Relaxed surfaces of VMg4O5 (C2/m)

Miller indices refer to the conventional cell with roughly a = 9.9 Å, b = 3.0 Å, c = 7.3 Å, beta = 119.5°. A slab's termination, or an adsorbate's site, needn't be the most stable one. Unless it was free, the lattice is the bulk crystal's, which may come from another functional.

A (101) slab with H added as an adsorbate (1 H, 32 Mg, 40 O and 8 V atoms, net moment 1 μB), relaxed in r2SCAN+U with the first 20 atoms held:
81
Lattice="5.947 0 0 -2.9734 15.0048 0 0 0 20.9787" pbc="T T F"
V 1.481 1.511 6.038
V 4.455 1.512 6.039
O -0.004 11.979 6.002
O 2.97 11.98 6.002
O -0.004 14.934 6.049
O -0.004 3.092 6.072
O 2.97 3.093 6.072
Mg 1.483 4.543 6.118
Mg 4.457 4.543 6.118
O -0.003 6.022 6.072
O 2.971 6.022 6.072
Mg 1.482 7.509 6.102
Mg 4.455 7.508 6.1
O -0.003 8.995 6.052
O 2.971 8.996 6.052
Mg -1.491 10.482 6.088
Mg 1.482 10.482 6.09
Mg -1.491 13.479 6.09
Mg 1.483 13.479 6.091
O 2.97 14.934 6.05
Mg 2.969 0.016 8.155
Mg 5.943 0.016 8.156
O 1.483 1.523 8.17
O 4.456 1.522 8.17
Mg -0.005 3.017 8.171
Mg 2.971 3.017 8.171
O 1.483 4.513 8.212
O 4.457 4.514 8.212
Mg -0.001 6.001 8.2
Mg 2.967 6.001 8.2
O 1.483 7.498 8.169
O 4.457 7.498 8.186
Mg -0.002 8.992 8.185
Mg 2.968 8.992 8.185
O -1.491 10.436 8.183
O 1.483 10.437 8.184
V -0.005 12.001 8.162
V 2.971 12.001 8.162
O -1.49 13.562 8.175
O 1.483 13.561 8.175
O 2.969 0.002 10.26
O 5.943 0.002 10.26
Mg 1.483 1.489 10.303
Mg 4.456 1.488 10.301
O -0.004 2.985 10.296
O 2.971 2.986 10.297
Mg 1.483 4.482 10.311
Mg 4.456 4.491 10.323
O -0.007 5.959 10.315
O 2.973 5.958 10.316
V 1.483 7.516 10.323
V 4.457 7.514 10.31
O -0.009 9.072 10.32
O 2.975 9.072 10.32
Mg -1.49 10.531 10.307
Mg 1.483 10.539 10.292
O -0.004 12.022 10.304
O 2.97 12.022 10.304
Mg -1.49 13.517 10.277
Mg 1.483 13.518 10.279
O 1.483 1.413 12.398
O 4.456 1.409 12.397
V -0.013 2.979 12.44
V 2.978 2.978 12.445
O 1.482 4.537 12.4
O 4.458 4.577 12.401
Mg 0.05 5.959 12.432
Mg 2.916 5.957 12.434
O 1.483 7.536 12.449
Mg 0.049 9.107 12.434
Mg 2.917 9.107 12.433
O -1.49 10.529 12.41
O 1.483 10.558 12.411
Mg -0.007 12.034 12.382
Mg 2.974 12.034 12.382
O -1.49 13.501 12.396
O 1.483 13.502 12.396
Mg -0.004 14.976 12.36
Mg 2.97 14.976 12.36
O -1.492 7.547 12.581
H -1.484 7.514 13.599

A (101) slab with H added as an adsorbate (1 H, 32 Mg, 40 O and 8 V atoms, net moment 1 μB), relaxed in r2SCAN+U with the first 20 atoms held:
81
Lattice="5.947 0 0 -2.9734 15.0048 0 0 0 20.9787" pbc="T T F"
V 1.481 1.511 6.038
V 4.455 1.512 6.039
O -0.004 11.979 6.002
O 2.97 11.98 6.002
O -0.004 14.934 6.049
O -0.004 3.092 6.072
O 2.97 3.093 6.072
Mg 1.483 4.543 6.118
Mg 4.457 4.543 6.118
O -0.003 6.022 6.072
O 2.971 6.022 6.072
Mg 1.482 7.509 6.102
Mg 4.455 7.508 6.1
O -0.003 8.995 6.052
O 2.971 8.996 6.052
Mg -1.491 10.482 6.088
Mg 1.482 10.482 6.09
Mg -1.491 13.479 6.09
Mg 1.483 13.479 6.091
O 2.97 14.934 6.05
Mg 2.969 0.018 8.158
Mg 5.942 0.015 8.157
O 1.486 1.519 8.167
O 4.453 1.519 8.168
Mg -0.004 3.021 8.164
Mg 2.969 3.021 8.167
O 1.486 4.513 8.203
O 4.454 4.513 8.203
Mg -0.004 6.005 8.195
Mg 2.97 6.002 8.197
O 1.483 7.498 8.173
O 4.456 7.498 8.173
Mg -0.004 8.989 8.186
Mg 2.97 8.989 8.186
O -1.491 10.44 8.186
O 1.483 10.44 8.186
V -0.004 12.001 8.168
V 2.97 12.001 8.168
O -1.489 13.564 8.184
O 1.482 13.564 8.184
O 2.97 0.017 10.282
O 5.943 0.005 10.271
Mg 1.468 1.512 10.288
Mg 4.47 1.511 10.287
O -0.004 2.99 10.262
O 2.97 2.989 10.304
Mg 1.468 4.474 10.302
Mg 4.47 4.475 10.302
O -0.004 5.95 10.304
O 2.97 5.936 10.316
V 1.484 7.506 10.32
V 4.455 7.506 10.32
O -0.004 9.07 10.308
O 2.97 9.071 10.308
Mg -1.49 10.526 10.306
Mg 1.484 10.526 10.307
O -0.004 12.023 10.318
O 2.97 12.022 10.318
Mg -1.491 13.523 10.288
Mg 1.484 13.522 10.287
O 1.442 1.487 12.378
O 4.496 1.488 12.377
O 1.442 4.508 12.396
O 4.497 4.507 12.395
Mg -0.004 6.022 12.404
Mg 2.969 6.016 12.389
Mg -0.003 9.027 12.398
Mg 2.97 9.026 12.398
O -1.49 10.519 12.431
O 1.483 10.519 12.431
Mg -0.003 12.016 12.387
Mg 2.97 12.014 12.387
O -1.489 13.518 12.411
O 1.481 13.518 12.41
Mg -0.004 14.993 12.36
Mg 2.97 14.985 12.376
V 2.969 2.997 12.455
O 1.485 7.508 12.479
O 4.454 7.508 12.479
V -0.003 2.997 12.592
H -0.003 2.989 14.29

A (101) slab with H added as an adsorbate (1 H, 32 Mg, 40 O and 8 V atoms, net moment 1 μB), relaxed in r2SCAN+U with the first 20 atoms held:
81
Lattice="5.947 0 0 -2.9734 15.0048 0 0 0 20.9787" pbc="T T F"
V 1.481 1.511 6.038
V 4.455 1.512 6.039
O -0.004 11.979 6.002
O 2.97 11.98 6.002
O -0.004 14.934 6.049
O -0.004 3.092 6.072
O 2.97 3.093 6.072
Mg 1.483 4.543 6.118
Mg 4.457 4.543 6.118
O -0.003 6.022 6.072
O 2.971 6.022 6.072
Mg 1.482 7.509 6.102
Mg 4.455 7.508 6.1
O -0.003 8.995 6.052
O 2.971 8.996 6.052
Mg -1.491 10.482 6.088
Mg 1.482 10.482 6.09
Mg -1.491 13.479 6.09
Mg 1.483 13.479 6.091
O 2.97 14.934 6.05
Mg -0.004 0.016 8.158
Mg 2.97 0.017 8.158
O 1.484 1.522 8.17
O 4.456 1.522 8.17
Mg -0.004 3.021 8.167
Mg 2.969 3.022 8.168
O 1.484 4.511 8.206
O 4.455 4.511 8.206
Mg -0.004 6.004 8.195
Mg 2.969 6.002 8.198
O 1.483 7.497 8.172
O 4.455 7.497 8.172
Mg -0.004 8.99 8.185
Mg 2.97 8.99 8.184
O -1.491 10.44 8.184
O 1.483 10.44 8.184
V -0.004 12.001 8.167
V 2.97 12.001 8.167
O -1.489 13.564 8.181
O 1.483 13.564 8.181
O 2.972 0.013 10.275
O 5.944 0.004 10.267
Mg 1.475 1.505 10.293
Mg 4.466 1.506 10.292
O -0.004 2.991 10.291
O 2.97 2.992 10.302
Mg 1.472 4.479 10.307
Mg 4.465 4.48 10.309
O 2.968 5.939 10.313
O -0.005 5.952 10.299
V 1.484 7.509 10.318
V 4.454 7.509 10.318
O -0.004 9.071 10.305
O 2.969 9.073 10.305
Mg -1.49 10.527 10.304
Mg 1.483 10.527 10.304
O -0.003 12.022 10.315
O 2.97 12.021 10.315
Mg -1.491 13.521 10.286
Mg 1.486 13.521 10.286
O 1.454 1.468 12.37
O 4.498 1.476 12.371
O 1.439 4.518 12.402
O 4.49 4.527 12.403
Mg -0.007 6.033 12.394
Mg 2.969 6.018 12.389
Mg -0.004 9.031 12.396
Mg 2.97 9.029 12.397
O -1.49 10.52 12.429
O 1.483 10.52 12.43
Mg -0.003 12.016 12.386
Mg 2.971 12.015 12.385
O -1.488 13.512 12.409
O 1.483 13.515 12.409
Mg -0.002 14.989 12.357
Mg 2.974 14.988 12.377
V 2.969 2.992 12.454
O 1.484 7.512 12.478
O 4.454 7.515 12.477
V -0.005 3.01 12.587
H 0 2.897 14.285

A (101) slab with H added as an adsorbate (1 H, 32 Mg, 40 O and 8 V atoms, net moment 1 μB), relaxed in r2SCAN+U with the first 20 atoms held:
81
Lattice="5.947 0 0 -2.9734 15.0048 0 0 0 20.9787" pbc="T T F"
V 1.481 1.511 6.038
V 4.455 1.512 6.039
O -0.004 11.979 6.002
O 2.97 11.98 6.002
O -0.004 14.934 6.049
O -0.004 3.092 6.072
O 2.97 3.093 6.072
Mg 1.483 4.543 6.118
Mg 4.457 4.543 6.118
O -0.003 6.022 6.072
O 2.971 6.022 6.072
Mg 1.482 7.509 6.102
Mg 4.455 7.508 6.1
O -0.003 8.995 6.052
O 2.971 8.996 6.052
Mg -1.491 10.482 6.088
Mg 1.482 10.482 6.09
Mg -1.491 13.479 6.09
Mg 1.483 13.479 6.091
O 2.97 14.934 6.05
Mg 2.973 0.021 8.157
Mg 5.94 0.021 8.157
O 1.483 1.517 8.174
O 4.456 1.516 8.178
Mg -0.002 3.025 8.174
Mg 2.968 3.025 8.173
O 1.483 4.51 8.205
O 4.457 4.509 8.206
Mg -0.004 6.004 8.195
Mg 2.97 6.004 8.195
O 1.483 7.5 8.165
O 4.457 7.499 8.165
Mg -0.006 8.987 8.182
Mg 2.971 8.987 8.182
O -1.49 10.446 8.181
O 1.483 10.444 8.184
V -0.002 12 8.169
V 2.967 12 8.168
O -1.491 13.563 8.169
O 1.483 13.563 8.186
Mg -1.491 13.517 10.22
Mg 1.482 1.495 10.314
Mg 4.457 1.505 10.3
O -0.003 2.992 10.296
O 2.97 2.992 10.295
Mg 1.483 4.498 10.318
Mg 4.457 4.498 10.32
O -0.004 5.953 10.292
O 2.969 5.953 10.292
V 1.483 7.512 10.311
V 4.456 7.513 10.311
O -0.004 9.074 10.292
O 2.97 9.074 10.292
Mg -1.491 10.522 10.311
Mg 1.483 10.514 10.295
O -0.019 12.032 10.334
O 2.986 12.03 10.334
Mg 1.484 13.515 10.305
O -2.965 14.995 10.287
O -0.016 14.993 10.287
Mg 3.024 0.043 12.41
Mg 5.889 0.044 12.414
O 1.485 1.42 12.381
O 4.455 1.461 12.376
V 2.959 3.018 12.443
O 1.483 4.591 12.418
O 4.456 4.587 12.418
Mg -0.004 6.034 12.392
Mg 2.969 6.034 12.392
Mg -0.007 9.007 12.397
Mg 2.973 9.007 12.398
O -1.49 10.509 12.413
O 1.483 10.485 12.407
Mg 0.051 11.938 12.427
Mg 2.916 11.939 12.428
O 1.485 13.495 12.381
V 0.005 3.018 12.451
O -1.491 7.528 12.467
O 1.483 7.528 12.465
O -1.488 13.486 12.546
H -1.489 13.518 13.556

A (101) slab with H added as an adsorbate (1 H, 32 Mg, 40 O and 8 V atoms, net moment 1 μB), relaxed in r2SCAN+U with the first 20 atoms held:
81
Lattice="5.947 0 0 -2.9734 15.0048 0 0 0 20.9787" pbc="T T F"
V 1.481 1.511 6.038
V 4.455 1.512 6.039
O -0.004 11.979 6.002
O 2.97 11.98 6.002
O -0.004 14.934 6.049
O -0.004 3.092 6.072
O 2.97 3.093 6.072
Mg 1.483 4.543 6.118
Mg 4.457 4.543 6.118
O -0.003 6.022 6.072
O 2.971 6.022 6.072
Mg 1.482 7.509 6.102
Mg 4.455 7.508 6.1
O -0.003 8.995 6.052
O 2.971 8.996 6.052
Mg -1.491 10.482 6.088
Mg 1.482 10.482 6.09
Mg -1.491 13.479 6.09
Mg 1.483 13.479 6.091
O 2.97 14.934 6.05
Mg 2.972 0.015 8.159
Mg 5.942 0.016 8.161
O 1.481 1.526 8.174
O 4.458 1.527 8.173
Mg -0.001 3.016 8.171
Mg 2.965 3.014 8.173
O 1.481 4.516 8.219
O 4.457 4.513 8.207
Mg -0.003 6.003 8.2
Mg 2.967 6.004 8.198
O 1.483 7.494 8.176
O 4.456 7.494 8.174
Mg -0.005 8.992 8.182
Mg 2.971 8.993 8.182
O -1.49 10.438 8.178
O 1.483 10.438 8.178
V -0.003 12.002 8.161
V 2.971 12.002 8.161
O -1.489 13.562 8.175
O 1.484 13.562 8.175
O -0.001 0.001 10.258
O 2.972 -0.001 10.261
Mg 1.491 1.488 10.305
Mg 4.452 1.495 10.322
O -0.016 3.007 10.33
O 2.972 2.997 10.305
Mg 1.489 4.482 10.346
Mg 4.447 4.471 10.268
O -0.024 5.942 10.333
O 2.987 5.944 10.332
V 1.482 7.519 10.314
V 4.457 7.518 10.322
O -0.002 9.075 10.297
O 2.968 9.075 10.297
Mg -1.49 10.534 10.294
Mg 1.484 10.535 10.295
O -0.003 12.018 10.304
O 2.971 12.018 10.304
Mg -1.488 13.518 10.281
Mg 1.484 13.518 10.279
O 1.483 1.392 12.38
O 4.474 1.409 12.38
O 1.482 4.602 12.415
Mg 0.051 6.108 12.414
Mg 2.916 6.106 12.417
Mg -0.007 9.066 12.394
Mg 2.974 9.065 12.394
O -1.49 10.528 12.419
O 1.484 10.53 12.42
Mg -0.002 12.02 12.378
Mg 2.971 12.019 12.378
O -1.487 13.49 12.399
O 1.485 13.489 12.397
Mg 0.008 14.971 12.375
Mg 2.968 14.961 12.364
V 0.069 2.938 12.494
O -1.491 7.545 12.478
O 1.483 7.575 12.474
V 2.936 2.949 12.582
O 4.479 4.646 12.593
H 4.365 4.412 13.566

A (101) slab (32 Mg, 40 O and 8 V atoms), relaxed in r2SCAN+U with the first 20 atoms held:
80
Lattice="5.947 0 0 -2.9734 15.0048 0 0 0 20.9787" pbc="T T F"
V 1.481 1.511 6.038
V 4.455 1.512 6.039
O -0.004 11.979 6.002
O 2.97 11.98 6.002
O -0.004 14.934 6.049
O -0.004 3.092 6.072
O 2.97 3.093 6.072
Mg 1.483 4.543 6.118
Mg 4.457 4.543 6.118
O -0.003 6.022 6.072
O 2.971 6.022 6.072
Mg 1.482 7.509 6.102
Mg 4.455 7.508 6.1
O -0.003 8.995 6.052
O 2.971 8.996 6.052
Mg -1.491 10.482 6.088
Mg 1.482 10.482 6.09
Mg -1.491 13.479 6.09
Mg 1.483 13.479 6.091
O 2.97 14.934 6.05
Mg 2.969 0.017 8.158
Mg 5.943 0.016 8.158
O 1.483 1.523 8.174
O 4.456 1.523 8.174
Mg -0.004 3.021 8.172
Mg 2.97 3.021 8.172
O 1.483 4.51 8.211
O 4.457 4.51 8.211
Mg -0.004 6.004 8.197
Mg 2.97 6.004 8.197
O 1.483 7.498 8.17
O 4.457 7.498 8.17
Mg -0.004 8.99 8.181
Mg 2.97 8.99 8.181
O -1.491 10.441 8.18
O 1.483 10.441 8.18
V -0.004 12.001 8.163
V 2.97 12.001 8.163
O -1.49 13.563 8.179
O 1.483 13.563 8.179
O 2.97 0.003 10.268
O 5.943 0.003 10.268
Mg 1.483 1.492 10.307
Mg 4.456 1.492 10.307
O -0.004 2.99 10.304
O 2.969 2.99 10.304
Mg 1.483 4.496 10.321
Mg 4.457 4.496 10.321
O -0.004 5.954 10.3
O 2.97 5.954 10.3
V 1.483 7.516 10.316
V 4.457 7.516 10.316
O -0.004 9.077 10.299
O 2.97 9.077 10.299
Mg -1.49 10.527 10.298
Mg 1.483 10.528 10.298
O -0.004 12.019 10.309
O 2.97 12.019 10.309
Mg -1.49 13.514 10.282
Mg 1.483 13.514 10.282
O 1.483 1.419 12.407
O 4.456 1.419 12.407
V -0.004 3.001 12.44
V 2.97 3.002 12.44
O 1.483 4.582 12.43
O 4.456 4.583 12.429
Mg -0.004 6.038 12.389
Mg 2.97 6.039 12.389
Mg -0.004 9.036 12.39
Mg 2.97 9.036 12.39
O -1.49 10.522 12.427
O 1.483 10.522 12.427
Mg -0.004 12.01 12.378
Mg 2.97 12.01 12.378
O -1.49 13.495 12.407
O 1.483 13.495 12.407
Mg -0.004 14.976 12.361
Mg 2.97 14.976 12.361
O -1.49 7.537 12.477
O 1.483 7.538 12.477
